Relaxed structures: Cu2HgIn2Se3S2

In Cu2HgIn2Se3S2, every Hg atom was replaced by Zn or Cd. Each began in the structure of Cu2HgIn2Se3S2, and the atoms and the lattice relaxed within its symmetry.

Cu2HgIn2Se3S2 (Cm), relaxed in vdW-DF2 (VASP):
{"group": "Cm", "cell": {"a": 22.152, "b": 4.248, "c": 6.023, "beta": 105.37}, "sites": [["Cu", "2a", 0.0005, 0, 0.9704], ["Cu", "2a", 0.1896, 0, 0.1721], ["Hg", "2a", 0.4038, 0, 0.4331], ["In", "2a", 0.0962, 0.5, 0.6199], ["In", "2a", 0.2907, 0.5, 0.8228], ["S", "2a", 0.0028, 0.5, 0.7997], ["S", "2a", 0.1933, 0.5, 0.9866], ["Se", "2a", 0.0943, 0, 0.3374], ["Se", "2a", 0.2844, 0, 0.5329], ["Se", "2a", 0.4036, 0.5, 0.1297]]}

Cu2HgIn2Se3S2 (Cm), relaxed in HISS (our DFT code):
{"group": "Cm", "cell": {"a": 21.181, "b": 4.081, "c": 5.75, "beta": 105.43}, "sites": [["Cu", "2a", 0.0006, 0, 0.0217], ["Cu", "2a", 0.3091, 0.5, 0.8239], ["Hg", "2a", 0.094, 0.5, 0.5683], ["In", "2a", 0.21, 0, 0.1819], ["In", "2a", 0.4048, 0, 0.3821], ["S", "2a", 0.3071, 0, 0.0237], ["S", "2a", 0.4985, 0, 0.209], ["Se", "2a", 0.0997, 0, 0.8646], ["Se", "2a", 0.212, 0.5, 0.4633], ["Se", "2a", 0.4051, 0.5, 0.6568]]}

Cu2HgIn2Se3S2 (Cm), relaxed in LDA (CP2K):
{"group": "Cm", "cell": {"a": 20.921, "b": 4.009, "c": 5.692, "beta": 105.46}, "sites": [["Cu", "2a", 0.3097, 0.5, 0.8268], ["Cu", "2a", 0.4995, 0.5, 0.0229], ["Hg", "2a", 0.0962, 0.5, 0.5657], ["In", "2a", 0.209, 0, 0.1775], ["In", "2a", 0.4046, 0, 0.3815], ["S", "2a", 0.3071, 0, 0.01], ["S", "2a", 0.4992, 0, 0.1999], ["Se", "2a", 0.0951, 0, 0.8651], ["Se", "2a", 0.215, 0.5, 0.4752], ["Se", "2a", 0.4054, 0.5, 0.6705]]}

Cu2ZnIn2Se3S2 (Cm), relaxed in PBEsol (our DFT code):
{"group": "Cm", "cell": {"a": 20.712, "b": 3.996, "c": 5.606, "beta": 105.69}, "sites": [["Cu", "2a", 0.1942, 0, 0.2122], ["Cu", "2a", 0.4949, 0.5, 0.0174], ["In", "2a", 0.0918, 0.5, 0.5716], ["In", "2a", 0.2944, 0.5, 0.7619], ["S", "2a", 0.1932, 0.5, 0.4027], ["S", "2a", 0.4928, 0, 0.2058], ["Se", "2a", 0.0948, 0, 0.8694], ["Se", "2a", 0.2937, 0, 0.0613], ["Se", "2a", 0.4051, 0.5, 0.6335], ["Zn", "2a", 0.4042, 0, 0.3779]]}

Cu2ZnIn2Se3S2 (Cm), relaxed in HSE06 (our DFT code):
{"group": "Cm", "cell": {"a": 20.924, "b": 4.052, "c": 5.678, "beta": 105.68}, "sites": [["Cu", "2a", 0.1941, 0, 0.21], ["Cu", "2a", 0.4947, 0.5, 0.0165], ["In", "2a", 0.0923, 0.5, 0.5731], ["In", "2a", 0.294, 0.5, 0.7627], ["S", "2a", 0.1935, 0.5, 0.4125], ["S", "2a", 0.4941, 0, 0.2159], ["Se", "2a", 0.0951, 0, 0.8595], ["Se", "2a", 0.2948, 0, 0.0536], ["Se", "2a", 0.4024, 0.5, 0.6301], ["Zn", "2a", 0.4043, 0, 0.3796]]}

Cu2ZnIn2Se3S2 (Cm), relaxed in LDA (CP2K):
{"group": "Cm", "cell": {"a": 20.563, "b": 3.963, "c": 5.576, "beta": 105.73}, "sites": [["Cu", "2a", 0.1944, 0, 0.2114], ["Cu", "2a", 0.4947, 0.5, 0.0166], ["In", "2a", 0.0919, 0.5, 0.5717], ["In", "2a", 0.2944, 0.5, 0.7621], ["S", "2a", 0.1932, 0.5, 0.4024], ["S", "2a", 0.4926, 0, 0.2058], ["Se", "2a", 0.0947, 0, 0.8702], ["Se", "2a", 0.2938, 0, 0.0622], ["Se", "2a", 0.4053, 0.5, 0.6334], ["Zn", "2a", 0.4041, 0, 0.3779]]}

Cu2CdIn2Se3S2 (Cm), relaxed in PBEsol (our DFT code):
{"group": "Cm", "cell": {"a": 21.078, "b": 4.042, "c": 5.697, "beta": 105.49}, "sites": [["Cd", "2a", 0.0966, 0.5, 0.5671], ["Cu", "2a", 0.0002, 0, 0.0269], ["Cu", "2a", 0.3096, 0.5, 0.827], ["In", "2a", 0.2088, 0, 0.1747], ["In", "2a", 0.4046, 0, 0.3824], ["S", "2a", 0.3069, 0, 0.0096], ["S", "2a", 0.4995, 0, 0.2037], ["Se", "2a", 0.0953, 0, 0.8599], ["Se", "2a", 0.2139, 0.5, 0.4723], ["Se", "2a", 0.4055, 0.5, 0.6717]]}

Cu2CdIn2Se3S2 (Cm), relaxed in vdW-DF2 (VASP):
{"group": "Cm", "cell": {"a": 22.09, "b": 4.246, "c": 5.984, "beta": 105.45}, "sites": [["Cd", "2a", 0.4032, 0, 0.4319], ["Cu", "2a", 0.1899, 0, 0.1713], ["Cu", "2a", 0.4997, 0.5, 0.9674], ["In", "2a", 0.0956, 0.5, 0.6175], ["In", "2a", 0.2915, 0.5, 0.8263], ["S", "2a", 0.0011, 0.5, 0.7925], ["S", "2a", 0.1934, 0.5, 0.9862], ["Se", "2a", 0.0944, 0, 0.3345], ["Se", "2a", 0.2867, 0, 0.5354], ["Se", "2a", 0.4037, 0.5, 0.1417]]}

Cu2CdIn2Se3S2 (Cm), relaxed in HSE06 (our DFT code):
{"group": "Cm", "cell": {"a": 21.306, "b": 4.1, "c": 5.764, "beta": 105.54}, "sites": [["Cd", "2a", 0.096, 0.5, 0.5694], ["Cu", "2a", 0.0004, 0, 0.0254], ["Cu", "2a", 0.3093, 0.5, 0.8249], ["In", "2a", 0.2093, 0, 0.1775], ["In", "2a", 0.4048, 0, 0.3828], ["S", "2a", 0.3068, 0, 0.0203], ["S", "2a", 0.4988, 0, 0.2108], ["Se", "2a", 0.0984, 0, 0.8608], ["Se", "2a", 0.2121, 0.5, 0.4631], ["Se", "2a", 0.405, 0.5, 0.6604]]}

Cu2CdIn2Se3S2 (Cm), relaxed in HISS (our DFT code):
{"group": "Cm", "cell": {"a": 21.194, "b": 4.081, "c": 5.737, "beta": 105.55}, "sites": [["Cd", "2a", 0.4041, 0, 0.4303], ["Cu", "2a", 0.1909, 0, 0.1756], ["Cu", "2a", 0.4994, 0.5, 0.9752], ["In", "2a", 0.0952, 0.5, 0.6171], ["In", "2a", 0.2905, 0.5, 0.8216], ["S", "2a", 0.0014, 0.5, 0.7873], ["S", "2a", 0.1932, 0.5, 0.9767], ["Se", "2a", 0.0952, 0, 0.3424], ["Se", "2a", 0.2884, 0, 0.5391], ["Se", "2a", 0.4008, 0.5, 0.1393]]}

Cu2CdIn2Se3S2 (Cm), relaxed in LDA (CP2K):
{"group": "Cm", "cell": {"a": 20.934, "b": 4.01, "c": 5.67, "beta": 105.51}, "sites": [["Cd", "2a", 0.0971, 0.5, 0.5683], ["Cu", "2a", 0, 0, 0.0256], ["Cu", "2a", 0.3095, 0.5, 0.8265], ["In", "2a", 0.2088, 0, 0.1747], ["In", "2a", 0.4046, 0, 0.3824], ["S", "2a", 0.3069, 0, 0.0094], ["S", "2a", 0.4994, 0, 0.2032], ["Se", "2a", 0.0949, 0, 0.8603], ["Se", "2a", 0.2142, 0.5, 0.473], ["Se", "2a", 0.4054, 0.5, 0.6721]]}
